Relaxed structures: I4/mmm BaO2(001) on Fd-3m MgAl2O4(100)

5 cells of BaO2(001) on 2 of MgAl2O4(100), with [2-10] along [001]; the film is strained by −4.9% and −4.9% in the plane and +2.4% along its normal. The learned potential PET-MAD placed the film on the substrate, for up to three pairs of terminations. DFT then relaxed up to 6 Å on each side of the interface, with the rest of the substrate held and the rest of the film rigid, and the same atoms of each slab alone.

The interface (36 Al, 30 Ba, 18 Mg and 132 O atoms), relaxed in r2SCAN+rVV10:
216
Lattice="5.7005 5.7005 0 -5.7005 5.7005 0 0 0 53.76" pbc="T T F"
O 1.285 3.203 7.099
O 1.285 8.903 7.099
O -1.613 4.568 7.648
O 4.088 4.568 7.648
Al -0.041 3.941 7.733
Al -0.041 9.642 7.733
Mg -2.949 3.095 8.27
Mg 2.751 3.095 8.27
O -0.086 1.124 9.344
O -0.086 6.825 9.344
Al -1.517 5.614 9.382
Al 4.183 5.614 9.382
O -2.915 6.973 9.449
O 2.785 6.973 9.449
O 0.094 4.374 9.474
O 0.094 10.075 9.474
O -2.986 4.439 9.719
O 2.715 4.439 9.719
Al -4.354 5.754 9.707
Al 1.347 5.754 9.707
Mg 0.008 2.702 10.513
Mg 0.008 8.403 10.513
O -1.615 5.713 11.392
O 4.086 5.713 11.392
O -4.141 5.779 11.511
O 1.56 5.779 11.511
Al -2.831 7.149 11.536
Al 2.87 7.149 11.536
O -1.575 2.849 11.636
Al -2.866 4.282 11.556
Al 2.835 4.283 11.556
O -1.575 8.55 11.636
O 1.573 2.844 11.659
O 1.573 8.545 11.659
Mg -0.061 5.698 12.559
Mg 5.639 5.698 12.559
O -2.85 4.122 13.45
O 2.85 4.122 13.45
O -2.85 7.279 13.45
O 2.85 7.279 13.45
Al -1.425 2.85 13.558
Al 1.425 2.85 13.558
Al -1.425 8.551 13.558
Al 1.425 8.551 13.558
O 0 1.578 13.666
O 0 4.122 13.666
O 0 7.279 13.666
O 0 9.823 13.666
Mg -2.85 5.7 14.566
Mg 2.85 5.7 14.566
O -1.272 2.85 15.465
O 1.272 2.85 15.465
O -1.272 8.551 15.465
O 1.272 8.551 15.465
Al 0 1.425 15.574
Al 0 4.275 15.574
Al 0 7.126 15.574
Al 0 9.976 15.574
O -4.429 5.7 15.682
O -1.272 5.701 15.682
O 1.272 5.7 15.682
O 4.429 5.7 15.682
Mg -2.85 2.85 16.581
Mg 2.85 2.85 16.581
O 0 1.272 17.481
O 0 4.429 17.481
O 0 6.972 17.481
O 0 10.129 17.481
Al -4.275 5.7 17.589
Al -1.425 5.7 17.589
Al 1.425 5.7 17.589
Al 4.275 5.7 17.589
O -2.85 4.429 17.697
O 2.85 4.429 17.697
O -2.85 6.972 17.697
O 2.85 6.972 17.697
Mg 0 2.85 18.597
Mg 0 8.551 18.597
O -4.122 5.7 19.496
O -1.578 5.7 19.496
O 1.578 5.701 19.496
O 4.122 5.7 19.496
Al -2.85 4.275 19.605
Al 2.85 4.275 19.605
Al -2.85 7.126 19.605
Al 2.85 7.126 19.605
O -1.578 2.85 19.713
O 1.578 2.85 19.713
O -1.578 8.551 19.713
O 1.578 8.551 19.713
Mg -0.006 0.006 20.569
Mg 0.01 5.699 20.658
O -2.855 4.102 21.494
O 2.858 4.138 21.535
O -2.843 7.308 21.501
O 2.843 7.255 21.511
Al -1.455 2.825 21.647
Al 1.421 2.885 21.634
Al 1.426 8.524 21.615
Al -1.421 8.554 21.644
O 0.012 1.576 21.683
O 0.013 9.83 21.672
O -0.078 4.107 21.788
O -0.028 7.285 21.795
Mg -2.797 5.705 22.5
Mg 2.932 5.714 22.699
Al 0.05 1.389 23.522
O 1.279 2.795 23.51
O 1.304 8.637 23.483
Al 0.083 10.044 23.505
O -1.332 2.722 23.611
O -1.21 8.648 23.64
Al -0.123 4.196 23.736
O 1.236 5.622 23.682
O 4.613 5.696 23.749
O -4.291 5.728 23.827
Al 0.049 7.177 23.793
O -1.382 5.767 23.875
Mg 2.825 3.079 24.75
Mg 2.527 8.396 24.992
Al -2.796 5.776 25.134
O 0.155 4.177 25.496
Al 1.274 5.493 25.559
O 0.888 7.192 25.58
O -2.995 4.301 25.94
O -2.832 7.301 25.869
O 2.92 4.827 26.005
O 2.023 4.868 27.244
O 0.715 1.153 27.737
O 3.036 7.873 27.724
O -1.431 5.905 27.844
O -0.345 9.186 27.817
Ba -0.476 3.5 27.866
Ba -2.686 8.029 28.298
Ba -3.718 4.63 28.436
Ba 4.268 5.742 28.556
Ba 0.764 7.011 28.559
O 0.723 1.351 29.214
O 3.168 8.024 29.201
O -1.357 5.651 29.301
O -0.396 9.181 29.307
O -0.268 3.536 31.235
O -3.763 4.64 31.236
O 4.17 5.739 31.242
O 0.87 6.88 31.242
O -2.621 8.119 31.233
Ba 0.808 1.229 31.907
Ba -1.471 5.786 31.925
Ba 3.131 8.087 31.928
Ba -0.317 9.19 31.982
Ba 1.943 4.631 32.176
O -0.322 3.503 32.725
O -3.742 4.644 32.725
O 4.239 5.784 32.725
O 0.818 6.924 32.725
O -2.602 8.064 32.725
O 0.818 1.223 34.721
O 1.958 4.643 34.721
O -1.463 5.784 34.721
O 3.098 8.064 34.721
O -0.322 9.204 34.721
Ba -0.323 3.505 35.468
Ba -3.743 4.645 35.468
Ba 4.238 5.785 35.468
Ba 0.817 6.925 35.468
Ba -2.603 8.065 35.468
O 0.818 1.223 36.214
O 1.958 4.644 36.214
O -1.462 5.784 36.214
O 3.098 8.064 36.214
O -0.322 9.204 36.214
O -0.322 3.503 38.211
O -3.743 4.643 38.211
O 4.238 5.783 38.211
O 0.818 6.924 38.211
O -2.603 8.064 38.211
Ba 0.817 1.224 38.957
Ba 1.957 4.645 38.957
Ba -1.463 5.785 38.957
Ba 3.098 8.065 38.957
Ba -0.323 9.205 38.957
O -0.322 3.503 39.704
O -3.742 4.644 39.704
O 4.239 5.784 39.704
O 0.818 6.924 39.704
O -2.602 8.064 39.704
O 0.818 1.223 41.7
O 1.958 4.643 41.7
O -1.463 5.784 41.7
O 3.098 8.064 41.7
O -0.322 9.204 41.7
Ba -0.324 3.502 42.434
Ba -3.744 4.642 42.434
Ba 4.236 5.782 42.434
Ba 0.816 6.922 42.434
Ba -2.604 8.062 42.434
O 0.817 1.224 43.183
O 1.957 4.645 43.183
O -1.463 5.785 43.183
O 3.097 8.065 43.183
O -0.323 9.205 43.183
O -0.325 3.495 45.17
O -3.745 4.635 45.17
O 4.235 5.775 45.17
O 0.815 6.915 45.17
O -2.605 8.055 45.17
Ba 0.816 1.213 45.907
Ba 1.956 4.634 45.907
Ba -1.464 5.774 45.907
Ba 3.096 8.054 45.907
Ba -0.324 9.194 45.907
O -0.323 3.494 46.664
O -3.743 4.634 46.664
O 4.237 5.774 46.664
O 0.817 6.914 46.664
O -2.603 8.054 46.664

The strained slab of I4/mmm BaO2(001) alone (30 Ba and 60 O atoms), relaxed in r2SCAN+rVV10:
90
Lattice="5.7005 5.7005 0 -5.7005 5.7005 0 0 0 32" pbc="T T F"
O 0.828 1.218 6.549
O 1.967 4.637 6.549
O -1.453 5.779 6.55
O 3.107 8.058 6.548
O -0.314 9.198 6.549
Ba -0.315 3.497 7.306
Ba -3.734 4.637 7.304
Ba 4.247 5.777 7.305
Ba 0.826 6.918 7.305
Ba -2.595 8.058 7.311
O 0.824 1.218 8.043
O 1.965 4.64 8.043
O -1.454 5.779 8.043
O 3.106 8.06 8.042
O -0.314 9.201 8.043
O -0.312 3.507 10.03
O -3.733 4.647 10.029
O 4.248 5.788 10.03
O 0.827 6.928 10.029
O -2.593 8.068 10.03
Ba 0.828 1.224 10.777
Ba 1.967 4.646 10.778
Ba -1.453 5.785 10.775
Ba 3.109 8.066 10.779
Ba -0.313 9.205 10.777
O -0.311 3.507 11.513
O -3.732 4.647 11.513
O 4.249 5.787 11.513
O 0.829 6.927 11.513
O -2.591 8.067 11.513
O 0.828 1.226 13.509
O 1.969 4.647 13.509
O -1.452 5.787 13.509
O 3.109 8.067 13.509
O -0.312 9.207 13.509
Ba -0.312 3.508 14.256
Ba -3.732 4.648 14.256
Ba 4.248 5.788 14.256
Ba 0.828 6.928 14.256
Ba -2.592 8.068 14.256
O 0.829 1.226 15.002
O 1.969 4.647 15.002
O -1.451 5.787 15.002
O 3.109 8.067 15.002
O -0.311 9.207 15.002
O -0.312 3.506 16.998
O -3.732 4.647 16.998
O 4.249 5.787 16.998
O 0.828 6.927 16.998
O -2.592 8.067 16.998
Ba 0.828 1.228 17.745
Ba 1.968 4.648 17.745
Ba -1.452 5.788 17.745
Ba 3.108 8.068 17.745
Ba -0.312 9.208 17.745
O -0.311 3.507 18.492
O -3.732 4.647 18.492
O 4.249 5.787 18.492
O 0.829 6.927 18.492
O -2.591 8.067 18.492
O 0.828 1.226 20.488
O 1.969 4.647 20.488
O -1.452 5.787 20.488
O 3.109 8.067 20.488
O -0.312 9.207 20.488
Ba -0.313 3.505 21.222
Ba -3.734 4.645 21.222
Ba 4.247 5.785 21.222
Ba 0.827 6.925 21.222
Ba -2.593 8.065 21.222
O 0.828 1.228 21.971
O 1.968 4.648 21.971
O -1.453 5.788 21.971
O 3.108 8.068 21.971
O -0.313 9.208 21.971
O -0.314 3.498 23.958
O -3.735 4.638 23.958
O 4.246 5.778 23.958
O 0.826 6.918 23.958
O -2.595 8.059 23.958
Ba 0.827 1.216 24.695
Ba 1.967 4.637 24.695
Ba -1.454 5.777 24.695
Ba 3.107 8.057 24.695
Ba -0.314 9.197 24.695
O -0.312 3.497 25.452
O -3.733 4.637 25.452
O 4.248 5.777 25.452
O 0.828 6.918 25.452
O -2.592 8.058 25.452
